Relaxed surfaces of ZrCoBC (P4/nmm)

Miller indices refer to the conventional cell with roughly a = 3.4 Å, c = 7.5 Å. A slab's termination, or an adsorbate's site, needn't be the most stable one. Unless it was free, the lattice is the bulk crystal's, which may come from another functional.

A (001) slab (4 B, 4 C, 4 Co and 4 Zr atoms, net moment 0.3 μB), relaxed in r2SCAN:
16
Lattice="3.3725 0 0 0 3.3725 0 0 0 27.7674" pbc="T T F"
C 2.529 2.529 7.462
Zr 0.843 0.843 7.748
B 2.529 2.529 9.049
Co 2.529 0.843 10.172
Co 0.843 2.529 10.172
B 0.843 0.843 11.296
Zr 2.529 2.529 12.695
C 0.843 0.843 12.855
C 2.529 2.529 14.912
Zr 0.843 0.843 15.072
B 2.529 2.529 16.472
Co 2.529 0.843 17.595
Co 0.843 2.529 17.595
B 0.843 0.843 18.719
Zr 2.529 2.529 20.019
C 0.843 0.843 20.305

A (111) slab (10 B, 10 C, 10 Co and 10 Zr atoms, net moment 3 μB), relaxed in r2SCAN:
40
Lattice="4.7695 0 0 2.3848 7.7868 0 0 0 25.6678" pbc="T T F"
B 2.385 7.765 7.706
C 4.77 1.434 7.961
Zr 2.385 1.264 8.096
Co 3.616 6.323 8.282
Co 5.923 6.323 8.282
C 2.385 3.36 8.605
Zr 4.77 3.49 8.751
B 2.385 4.816 9.068
B 4.77 7.037 9.794
Zr 4.77 0.522 10.286
C 2.385 0.731 10.265
Co 3.576 5.578 10.53
Co 5.963 5.578 10.53
C 4.77 2.679 10.865
Zr 2.385 2.857 10.984
B 4.77 4.172 11.358
B 2.385 6.272 12.02
Zr 4.77 7.608 12.469
C 2.385 7.771 12.521
Co 3.58 4.865 12.834
Co 5.959 4.865 12.834
C 2.385 1.96 13.147
Zr 4.77 2.123 13.199
B 2.385 3.459 13.648
B 4.77 5.559 14.31
Zr 2.385 6.873 14.684
C 4.77 7.052 14.802
Co 3.576 4.153 15.137
Co 5.963 4.153 15.137
C 4.77 1.213 15.402
Zr 2.385 1.422 15.381
B 4.77 2.694 15.874
B 2.385 4.914 16.6
Zr 4.77 6.241 16.917
C 2.385 6.371 17.063
Co 1.153 3.407 17.385
Co 3.616 3.407 17.385
Zr 4.77 0.68 17.571
C 2.385 0.511 17.706
B 2.385 1.966 17.962

A (110) slab (20 B, 20 C, 20 Co and 20 Zr atoms, net moment 6.4 μB), relaxed in r2SCAN:
80
Lattice="4.7695 0 0 0 14.8253 0 0 0 26.9238" pbc="T T F"
Co 1.192 0 7.534
Co 3.577 0 7.534
B 0 1.234 8.724
C 0 2.75 8.715
C 2.385 4.779 8.657
C 0 10.046 8.657
C 2.385 12.075 8.715
B 2.385 13.591 8.724
Zr 2.385 2.582 8.81
Zr 0 12.244 8.81
Zr 0 4.908 8.863
B 2.385 6.255 8.88
B 0 8.57 8.88
Zr 2.385 9.917 8.863
Co 1.192 0 9.84
Co 3.577 0 9.84
Co 1.192 7.413 9.855
Co 3.577 7.413 9.855
B 2.385 1.116 11.057
Zr 0 2.497 11.124
C 2.385 2.689 11.058
C 0 4.74 11.087
B 0 6.315 11.069
B 2.385 8.511 11.069
C 2.385 10.085 11.087
C 0 12.137 11.058
Zr 2.385 12.328 11.124
B 0 13.709 11.057
Zr 2.385 4.922 11.171
Zr 0 9.903 11.171
Co 1.192 0 12.242
Co 3.577 0 12.242
Co 1.192 7.413 12.276
Co 3.577 7.413 12.276
C 0 2.675 13.447
C 2.385 12.15 13.447
B 0 1.098 13.452
Zr 2.385 2.504 13.455
C 2.385 4.737 13.476
Zr 0 4.909 13.468
B 2.385 6.314 13.472
B 0 8.511 13.472
Zr 2.385 9.916 13.468
C 0 10.088 13.476
Zr 0 12.322 13.455
B 2.385 13.727 13.452
Co 1.192 0 14.648
Co 3.577 0 14.648
Co 1.192 7.413 14.682
Co 3.577 7.413 14.682
Zr 0 2.49 15.753
C 2.385 2.673 15.836
Zr 2.385 4.915 15.8
Zr 0 9.91 15.8
C 0 12.153 15.836
Zr 2.385 12.335 15.753
B 2.385 1.098 15.855
C 0 4.724 15.865
B 0 6.296 15.866
B 2.385 8.529 15.866
C 2.385 10.101 15.865
B 0 13.727 15.855
Co 1.192 0 17.068
Co 3.577 0 17.068
Co 1.192 7.413 17.084
Co 3.577 7.413 17.084
B 0 1.157 18.044
B 2.385 13.668 18.044
Zr 2.385 2.505 18.061
Zr 0 4.831 18.114
Zr 2.385 9.994 18.114
Zr 0 12.32 18.061
C 2.385 4.663 18.209
B 2.385 6.178 18.2
B 0 8.647 18.2
C 0 10.163 18.209
C 0 2.633 18.267
C 2.385 12.192 18.267
Co 1.192 7.413 19.39
Co 3.577 7.413 19.39

A (112) slab (12 B, 12 C, 12 Co and 12 Zr atoms, net moment 5.9 μB), relaxed in r2SCAN with the first 19 atoms held:
48
Lattice="4.7695 0 0 0 8.8145 0 0 0 27.0732" pbc="T T F"
Zr 0 7.705 11.511
B 2.385 3.36 11.551
C 2.385 7.84 11.598
C 0 0.756 12.711
Zr 2.385 0.891 12.798
B 0 5.236 12.758
Co 1.192 3.653 13.157
Co 3.577 3.653 13.157
Zr 2.385 6.415 13.516
B 0 2.07 13.557
C 0 6.55 13.603
C 2.385 8.28 14.717
B 2.385 3.946 14.764
Zr 0 8.415 14.804
Co 1.192 2.363 15.163
Co 3.577 2.363 15.163
Zr 0 5.124 15.522
B 2.385 0.78 15.562
C 2.385 5.259 15.609
Zr 0 1.461 7.662
C 2.385 1.489 7.699
C 0 3.277 8.677
Zr 2.385 3.339 8.856
B 0 7.761 8.89
Co 1.222 6.229 9.126
Co 3.547 6.229 9.126
Zr 2.385 0.166 9.46
B 0 4.564 9.508
C 0 0.299 9.557
C 2.385 2.041 10.704
B 2.385 6.545 10.769
Zr 0 2.183 10.858
Co 1.188 4.933 11.109
Co 3.582 4.933 11.109
C 0 6.993 16.724
Zr 2.385 7.182 16.745
B 0 2.714 16.777
Co 1.177 1.112 17.211
Co 3.592 1.112 17.211
Zr 2.385 3.862 17.485
C 0 4.023 17.591
B 0 8.29 17.588
B 2.385 1.145 18.666
Zr 0 5.868 18.668
C 2.385 5.654 18.773
Co 1.161 8.55 19.237
Co 3.608 8.55 19.237
B 2.385 6.99 19.388
